Relaxed structures: amorphous B40Mo38W12Si10

A learned potential made each cell by melting and quenching, and DFT then relaxed it at 0 K.

A cell of the glass, with its volume free (40 B, 38 Mo, 10 Si and 12 W atoms), relaxed in r2SCAN:
100
Lattice="10.5554 0 0 0 10.5554 0 0 0 10.5554" pbc="T T T"
B 9.431 0.842 0.092
Si 4.771 5.628 0.118
Mo 5.601 1.427 0.318
B 2.701 6.5 0.322
B 1.681 2.351 0.641
Mo 10.14 2.854 0.571
Mo 6.661 4.033 0.748
Si 7.946 6.164 0.707
Mo 2.441 4.319 0.791
B 6.082 8.772 0.935
W 9.734 8.033 0.999
B 2.735 9.656 1.049
B 0.929 9.442 1.403
B 4.533 4.019 1.58
Mo 10.334 5.584 1.629
W 3.457 1.598 1.666
W 7.813 1.432 1.803
B 6.512 10.215 1.78
Si 10.305 0.576 1.943
B 5.587 7.452 1.899
B 8.4 3.525 2.046
W 1.68 7.488 2.171
B 5.539 2.569 2.334
Mo 3.875 6.279 2.416
W 7.583 8.111 2.465
W 4.563 9.353 2.577
B 9.84 3.716 2.691
Mo 1.06 2.637 2.996
B 6.979 3.214 3.04
Si 5.793 4.986 3.043
B 9.513 7.12 3.077
Mo 1.974 10.488 3.113
Si 1.804 5.051 3.339
B 9.006 0.406 3.542
Mo 8.266 5.262 3.495
Mo 3.719 3.546 3.556
W 10.287 9.157 3.635
Mo 7.004 10.124 4.023
B 10.477 4.233 4.24
Mo 4.641 1.178 4.344
W 8.717 2.451 4.324
W 5.763 7.179 4.304
B 10.552 0.878 4.358
Mo 2.815 8.379 4.602
Mo 0.419 6.5 4.678
Si 2.381 1.823 4.924
B 4.95 9.334 4.914
Mo 8.391 7.531 5.134
B 6.665 1.574 5.198
Mo 6.28 3.906 5.268
Mo 3.299 5.88 5.289
B 10.338 8.53 5.798
B 6.576 8.705 5.821
Mo 8.874 10.475 5.887
B 3.694 9.994 6.002
Mo 1.342 10.349 5.993
W 0.312 2.395 6.132
Mo 9.263 4.67 6.187
B 5.452 2.212 6.403
Mo 3.495 3.475 6.532
B 6.714 7.078 6.581
Mo 5.845 0.034 6.668
Si 1.392 5.13 6.71
B 9.916 6.872 6.717
Mo 4.608 7.942 6.844
Si 5.172 5.473 6.86
W 7.774 2.337 6.988
Mo 1.499 7.788 7.133
B 7.237 4.783 7.187
B 8.245 6.376 7.225
B 10.246 9.353 7.292
B 4.455 1.596 7.627
Mo 7.743 8.638 7.843
B 9.636 3.011 7.891
B 7.642 0.343 8.001
B 1.546 1.146 7.954
Mo 3.257 10.066 8.197
Mo 9.894 0.802 8.336
B 1.06 9.884 8.28
Mo 5.686 3.511 8.454
B 3.237 7.9 8.501
Mo 1.034 3.58 8.608
Mo 3.227 5.745 8.632
Mo 6.485 6.268 8.907
Mo 9.902 6.601 9.023
Mo 8.533 4.426 9.066
Si 5.653 10.171 9.095
Mo 3.195 2.206 9.258
Si 9.881 9.118 9.365
W 7.824 2.027 9.624
B 6.385 8.33 9.757
B 8.051 7.74 9.898
Mo 1.569 8.182 9.915
B 1.339 5.836 9.954
B 0.035 4.766 10.151
Mo 1.341 0.452 10.311
B 3.732 0.064 10.398
B 4.524 3.474 10.455
Mo 4.235 8.094 10.509
Mo 7.786 9.905 10.464

A cell of the glass, with its volume free (40 B, 38 Mo, 10 Si and 12 W atoms), relaxed in r2SCAN:
100
Lattice="10.5131 0 0 0 10.5131 0 0 0 10.5131" pbc="T T T"
Mo 6.74 2.952 0.035
Si 2.582 6.325 0.118
Mo 8.201 5.349 0.345
B 4.527 7.724 0.268
Mo 2.468 8.777 0.319
W 8.655 0.888 0.426
Mo 5.237 5.589 0.635
W 1.041 0.876 0.717
Si 10.258 9.139 0.891
Mo 0.938 4.65 1.103
B 8.463 3.284 1.412
W 6.475 8.02 1.462
Mo 5.935 0.178 1.554
B 4.4 8.888 1.643
B 8.062 9.61 1.597
B 3.009 5.14 1.696
B 9.839 5.979 1.68
Si 5.026 2.549 1.77
W 2.539 2.834 2.062
B 1.414 9.584 2.168
W 3.392 0.318 2.367
B 8.916 4.67 2.425
Mo 1.273 7.088 2.373
Mo 8.853 7.682 2.439
B 4.278 4.341 2.475
Mo 6.609 4.533 2.565
B 2.883 8.669 2.649
Mo 10.277 2.799 2.743
Mo 4.299 6.707 2.797
Mo 9.833 0.023 2.859
Mo 7.547 1.98 2.99
B 1.42 1.206 3.241
B 10.381 5.256 3.198
Mo 2.359 4.921 3.931
Si 5.457 0.97 3.956
Si 6.675 7.005 3.974
Mo 4.702 9.022 4.044
Mo 7.457 9.728 3.982
B 9.824 8.704 4.073
B 1.754 2.748 4.224
Si 4.94 4.725 4.421
Mo 1.415 9.541 4.417
B 8.777 0.893 4.568
Si 2.584 7.437 4.594
B 8.478 7.838 4.71
Mo 8.288 4.474 4.768
Si 0.137 3.967 4.945
Mo 10.511 6.75 4.922
Mo 3.191 1.054 5.002
B 3.764 3.248 5.164
Mo 0.348 1.322 5.341
B 8.381 2.25 5.472
Mo 6.073 2.858 5.521
W 4.724 6.72 5.747
B 7.913 0.285 5.974
B 6.292 5.048 6.123
B 7.36 9.113 6.176
W 9.614 9.23 6.233
B 1.268 8.3 6.319
W 5.708 0.105 6.372
Mo 2.047 3.418 6.458
Mo 7.765 6.807 6.474
Mo 3.423 9.148 6.558
B 9.29 5.222 6.662
B 0.471 4.939 6.8
W 2.303 6.292 6.775
B 1.214 10.116 6.802
B 7.554 1.827 6.978
Mo 9.768 3.043 7.238
B 10.265 0.573 7.34
Mo 4.366 4.324 7.317
Si 5.815 8.306 7.267
B 5.918 6.014 7.596
Mo 10.444 6.949 7.628
B 3.855 0.687 7.788
B 3.504 2.381 8.032
Mo 7.488 4.309 7.978
W 5.693 1.969 8.257
Mo 7.88 10.321 8.269
Mo 1.433 1.647 8.407
B 8.77 8.162 8.466
B 8.056 2.08 8.745
Mo 4.041 6.888 8.702
Si 2.49 9.894 8.708
B 9.683 1.184 8.883
Mo 1.416 4.719 8.872
B 8.65 6.461 8.907
B 1.772 7.223 8.894
B 9.625 5.058 9.011
Mo 0.056 9.571 9.019
B 5.694 5.061 9.12
Mo 5.051 9.685 9.228
Mo 6.75 7.331 9.4
W 3.778 3.866 9.86
B 6.524 0.74 9.967
Mo 9.853 3.088 10.036
Mo 3.72 1.267 10.234
W 0.002 6.956 10.293
B 1.696 2.845 10.381
B 7.167 9.627 10.423

A cell of the glass, with its volume free (40 B, 38 Mo, 10 Si and 12 W atoms), relaxed in r2SCAN:
100
Lattice="10.5248 0 0 0 10.5248 0 0 0 10.5248" pbc="T T T"
Mo 0.054 6.601 0.063
B 8.906 0.713 0.285
Mo 1.894 8.958 0.307
Mo 4.335 3.159 0.43
B 2.003 3.208 0.504
Mo 2.507 5.587 0.522
Mo 8.749 4.653 0.592
Si 6.284 4.842 0.627
Si 4.75 6.665 0.744
W 7.273 7.482 0.655
Mo 5.072 0.543 1.062
B 0.745 4.423 1.172
B 9.29 8.29 1.312
B 5.138 8.534 1.453
Mo 2.268 1.077 1.619
Mo 7.532 1.872 1.596
W 10.375 2.515 1.602
Si 7.651 9.878 1.665
B 9.158 6.652 1.831
B 3.662 9.643 1.91
Mo 10.107 10.364 2.124
B 8.598 3.595 2.527
B 1.984 9.644 2.648
Si 4.933 2.441 2.702
Mo 2.362 3.444 2.656
B 5.979 7.322 2.657
Mo 3.38 7.568 2.727
Mo 0.488 7.967 2.68
Mo 4.906 5.029 2.806
Si 1.438 5.736 2.896
Mo 7.617 5.59 3.114
B 9.033 2.099 3.431
B 9.921 6.207 3.371
Mo 5.658 9.502 3.352
Mo 8.316 8.114 3.491
Mo 3.49 0.615 3.837
W 6.978 3.16 4.018
Mo 10.206 4.063 4.082
Mo 7.821 0.306 4.347
B 5.75 1.146 4.282
Mo 0.438 1.215 4.35
B 10.084 9.315 4.418
B 3.956 9.013 4.529
Mo 3.096 5.271 4.773
B 9.137 5.899 4.832
W 5.373 7.278 4.884
B 3.062 7.49 4.923
B 5.624 4.944 5.012
W 1.844 9.305 4.964
Si 1.939 3.069 5.058
Mo 4.477 2.913 5.184
B 8.149 4.547 5.241
B 7.002 8.861 5.315
Mo 0.621 6.777 5.353
B 8.799 8.799 5.539
B 6.549 1.775 5.727
W 8.838 2.202 5.806
B 1.224 4.77 6.064
Mo 7.622 6.802 6.109
Mo 5.255 10.302 6.092
B 3.844 8.552 6.177
B 4.562 4.711 6.616
W 10.419 9.889 6.646
Mo 2.434 1.323 6.651
B 0.223 1.57 6.839
Mo 6.722 3.91 6.879
W 9.632 4.821 6.863
B 5.713 6.053 7.006
Mo 3.293 6.632 6.96
B 0.962 3.396 7.156
B 1.144 7.947 7.169
W 7.772 9.572 7.332
B 9.926 2.862 7.621
Si 6.644 1.258 7.743
Mo 2.675 9.44 7.81
Mo 9.593 7.392 7.862
B 4.302 0.553 7.969
W 4.381 2.833 7.983
Mo 5.492 8.113 8.004
B 0.965 0.596 8.24
B 2.223 2.993 8.157
Mo 1.357 5.777 8.289
Mo 9.15 1.118 8.575
B 8.702 3.712 8.798
Mo 7.371 5.826 8.802
W 4.742 5.237 8.925
B 0.908 8.174 8.92
B 9.598 5.411 9.03
B 7.595 8.105 9.013
Si 3.235 7.381 9.348
Mo 2.775 1.211 9.531
B 5.114 1.308 9.457
Mo 0.423 3.621 9.481
B 2.822 3.849 9.473
Mo 6.79 2.9 9.605
Si 4.298 9.596 9.745
W 9.504 9.149 9.853
Mo 6.851 10.175 9.864
Si 0.499 0.589 10.326
B 8.906 2.5 10.34

A cell of the glass, with its volume free (40 B, 38 Mo, 10 Si and 12 W atoms), relaxed in r2SCAN:
100
Lattice="10.5569 0 0 0 10.5569 0 0 0 10.5569" pbc="T T T"
Mo 7.073 6.681 0.198
Mo 3.965 0.065 0.252
Mo 2.817 2.788 0.278
B 9.367 6.074 0.314
W 4.31 6.36 0.258
Mo 8.64 2.571 0.355
Mo 6.005 3.976 0.372
B 2.671 4.936 0.425
Mo 2.193 8.408 0.465
Si 9.133 8.054 0.715
B 9.969 0.596 0.91
B 4.989 1.977 0.997
B 5.823 0.35 1.432
Mo 1.619 0.675 1.526
Si 0.306 3.063 1.564
W 7.994 10.175 1.579
Mo 5.122 8.634 1.671
B 7.288 8.096 1.777
B 1.74 4.524 1.882
Mo 8.531 4.687 1.967
B 5.611 6.023 1.956
Mo 0.264 6.571 2.135
Mo 4.095 4.391 2.261
W 0.281 9.25 2.424
Mo 6.626 2.256 2.48
B 3.947 6.73 2.503
B 2.724 9.487 2.47
B 7.159 6.533 2.653
B 6.429 4.611 2.8
B 2.221 7.743 2.779
Mo 4.182 0.74 2.901
B 6.355 0.03 3.005
Mo 9.783 1.286 3.061
B 8.905 6.46 3.27
W 2.039 2.792 3.388
B 9.566 8.003 3.731
B 9.046 9.696 3.727
B 4.439 2.803 3.776
W 2.373 5.694 3.898
Mo 6.994 8.563 3.893
Si 8.331 3.108 4.088
Mo 3.921 8.439 4.108
Mo 10.338 4.798 4.314
W 5.198 5.935 4.283
W 1.797 0.115 4.427
B 5.566 10.204 4.395
B 3.462 1.743 4.782
Mo 7.662 5.483 4.813
Mo 0.976 7.655 4.922
Mo 7.866 0.67 5.015
B 9.504 6.747 4.968
B 4.051 0.053 5.055
B 9.996 10.523 5.189
B 1.49 3.794 5.319
Mo 5.604 1.888 5.408
W 10.378 2.172 5.475
B 2.035 2.171 5.621
Mo 3.766 4.015 5.777
Mo 8.639 8.578 5.88
B 5.98 4.279 5.969
B 3.126 9.453 6.039
Si 6.25 7.286 6.109
W 7.929 3.268 6.521
Si 1.594 5.443 6.474
Mo 3.529 7.12 6.507
Mo 5.493 9.573 6.486
Mo 0.908 9.647 6.692
W 3.43 1.143 6.938
Mo 9.652 5.711 6.97
B 5.046 5.332 7.301
Si 6.941 0.922 7.465
W 9.542 0.627 7.589
Mo 1.586 3.027 7.677
Si 9.745 8.241 7.941
Mo 5.645 3.24 8.059
Si 7.773 6.937 8.072
Si 9.763 3.302 8.223
B 1.335 0.51 8.252
Mo 1.244 7.132 8.26
Mo 3.003 9.399 8.339
W 5.367 7.384 8.442
Mo 3.21 4.992 8.612
B 7.774 2.617 8.701
B 3.594 2.69 8.662
Mo 7.767 9.405 8.876
Si 5.393 9.915 8.955
B 2.669 1.288 9.077
B 5.603 5.272 9.114
B 3.21 7.331 9.16
Mo 8.096 4.754 9.34
Mo 0.399 1.733 9.815
B 4.746 2.28 9.888
Mo 0.03 9.48 9.871
B 8.931 0.461 10.039
B 1.926 10.547 9.968
Mo 6.671 1.191 10.148
B 4.266 8.499 10.101
Mo 0.438 4.727 10.211
B 2.076 6.337 10.189
B 0.381 7.05 10.418

A cell of the glass, with its volume free (40 B, 38 Mo, 10 Si and 12 W atoms), relaxed in r2SCAN:
100
Lattice="10.5163 0 0 0 10.5163 0 0 0 10.5163" pbc="T T T"
W 4.103 0.744 0.383
B 1.873 6.668 0.383
B 4.46 2.814 0.637
B 3.685 4.264 0.615
B 4.23 5.866 0.741
B 2.149 9.89 0.701
Mo 10.381 10.515 0.679
B 0.817 2.208 0.772
W 7.694 5.569 0.915
W 7.316 0.669 0.999
Mo 9.336 3.215 1.002
Si 10.387 5.692 0.982
B 1.942 1.03 1.135
B 7.128 3.183 1.116
Mo 3.729 8.063 1.282
W 7.073 8.199 1.268
B 9.146 8.916 1.373
B 5.707 2.127 1.568
B 5.559 6.536 1.688
B 9.094 7.169 1.744
Mo 0.774 8.033 1.787
Si 5.248 9.883 1.98
Si 0.721 3.954 2.349
Mo 5.364 4.218 2.27
Mo 2.588 5.596 2.284
Mo 2.872 2.649 2.367
B 8.872 10.467 2.63
B 5.449 7.98 2.766
Mo 2.343 10.287 2.896
Mo 0.154 1.626 3.057
W 7.695 1.879 3.137
Si 7.88 4.36 3.141
B 0.073 9.915 3.079
B 2.413 7.521 3.206
Mo 4.941 1.385 3.499
Mo 9.882 5.794 3.515
Mo 6.824 6.58 3.644
Mo 9.046 8.372 3.644
Mo 6.649 9.695 3.944
B 3.881 4.648 4.028
Si 3.898 8.63 3.953
B 2.01 1.586 4.398
Mo 1.558 4.056 4.635
B 3.477 2.685 4.682
Mo 1.085 8.495 4.689
Mo 9.246 0.254 4.947
Mo 6.072 3.716 4.902
B 5.151 5.732 5.018
W 8.883 3.033 5.123
B 6.892 1.385 5.21
W 2.964 6.425 5.212
B 0.422 1.824 5.269
B 0.8 6.128 5.284
Mo 3.469 0.004 5.508
B 9.787 6.997 5.524
Si 7.703 8.312 5.66
B 3.592 4.104 5.794
W 5.196 7.82 5.909
W 7.557 5.825 6.119
B 9.783 8.796 6.093
B 2.813 8.493 6.272
Mo 4.901 2.115 6.538
Mo 10.009 4.794 6.515
B 8.047 1.311 6.619
Mo 2.11 2.378 6.57
Mo 6.346 10.363 6.768
Mo 1.17 10.173 6.872
B 9.006 10.205 7.061
Mo 4.982 5.061 7.331
Mo 0.734 7.297 7.319
Mo 10.049 1.874 7.474
W 2.154 4.959 7.527
B 3.214 0.913 7.612
B 6.211 6.856 7.642
B 9.207 6.532 7.706
Mo 7.434 3.378 7.773
Si 3.41 7.056 7.951
B 5.691 8.449 7.983
Mo 7.931 8.361 8.134
Mo 3.756 9.443 8.217
B 1.207 3.152 8.437
Si 7.537 5.717 8.804
Si 10.179 9.817 8.803
Mo 8.084 0.684 8.911
Si 5.721 1.462 8.86
W 3.682 2.89 9.005
Mo 9.923 4.847 9.069
Mo 1.743 1.037 9.35
B 8.99 2.761 9.289
B 1.348 6.287 9.309
B 3.796 5.174 9.402
Mo 1.653 8.534 9.617
B 0.117 2.607 9.71
Mo 5.467 6.914 9.708
W 5.974 9.597 9.833
Mo 5.832 4.182 9.926
Mo 9.613 7.44 9.886
B 7.49 2.568 10.031
B 8.373 9.413 10.299
Mo 1.644 4.244 10.383

A cell of the glass, with its volume free (40 B, 38 Mo, 10 Si and 12 W atoms), relaxed in r2SCAN:
100
Lattice="10.5344 0 0 0 10.5344 0 0 0 10.5344" pbc="T T T"
Mo 0.457 2.409 0.068
B 8.8 3.338 0.333
Mo 4.98 4.176 0.374
B 3.758 5.962 0.387
B 0.572 7.258 0.361
Mo 1.659 5.132 0.695
Mo 0.807 9.711 0.704
W 8.895 8.052 0.757
Si 2.506 0.967 0.894
B 9.928 5.978 0.876
Mo 5.739 7.214 0.944
Mo 5.382 1.543 1.111
Mo 2.763 7.744 1.111
Mo 8.265 0.247 1.602
B 9.252 2.142 1.564
Si 5.772 9.684 1.713
B 6.225 5.265 1.797
Mo 7.277 3.292 1.971
Mo 2.887 2.972 2.116
Mo 10.074 4.151 2.246
Mo 8.18 6.085 2.493
B 10.017 9.555 2.456
B 5.065 3.464 2.606
Mo 3.939 5.501 2.646
W 0.375 7.21 2.618
Mo 0.495 1.299 2.686
B 6.706 8.209 2.858
Mo 3.423 0.024 3.039
B 2.312 8.389 3.061
Mo 4.463 8.214 3.422
B 4.433 2.003 3.476
Si 1.663 4.578 3.588
B 9.361 0.018 3.746
W 8.784 8.328 3.832
Mo 6.377 0.086 3.911
W 8.652 2.15 3.901
B 6.156 2.611 3.99
W 6.172 5.036 4.057
Mo 1.016 9.588 4.208
B 0.13 3.139 4.366
Mo 2.193 6.733 4.599
W 2.251 2.169 4.67
Mo 9.858 5.441 4.72
B 4.503 6.41 4.69
B 7.927 6.322 4.757
B 0.058 7.639 5.028
W 6.428 7.928 5.163
B 4.685 9.726 5.183
B 5.935 3.477 5.476
Si 8.267 10.11 5.543
Mo 10.416 0.93 5.583
W 4.757 1.574 5.626
Mo 3.844 4.546 5.828
B 5.448 6.148 6.116
Si 9.37 3.365 6.166
Mo 7.34 1.927 6.271
Mo 1.266 4.29 6.303
B 0.443 6.502 6.349
Mo 2.876 10.514 6.348
Mo 7.353 4.976 6.51
Mo 3.966 7.855 6.527
Mo 8.695 7.764 6.644
B 2.272 6.346 6.746
Mo 1.306 8.535 6.701
Mo 6.167 9.899 6.975
B 5.474 3.335 7.12
Si 2.942 2.572 7.274
B 5.146 5.128 7.42
B 0.4 10.391 7.655
Mo 0.36 2.123 7.781
Mo 9.573 5.432 7.908
W 8.694 0.114 7.991
B 1.083 6.406 8.002
W 6.322 7.047 8.099
B 3.189 9.195 8.249
B 4.374 0.005 8.257
B 4.936 8.887 8.427
Mo 3.117 5.342 8.59
Mo 8.455 2.946 8.699
B 8.156 8.639 8.732
Si 6.271 4.259 8.787
Mo 2.261 0.695 8.924
W 5.457 1.786 8.923
Si 0.972 4.283 8.948
Mo 10.491 8.355 8.935
B 8.633 7.022 8.996
B 0.007 0.332 9.359
Si 4.043 7.385 9.441
B 1.681 6.956 9.57
B 2.135 8.704 9.604
B 7.43 1.189 9.865
Si 3.07 2.933 9.9
W 6.612 9.719 9.862
B 7.277 7.571 9.963
B 9.176 9.939 10.133
B 9.135 1.203 10.159
B 9.96 4.574 10.281
B 6.943 2.894 10.366
Mo 7.817 5.388 10.4
Mo 4.006 9.738 10.398
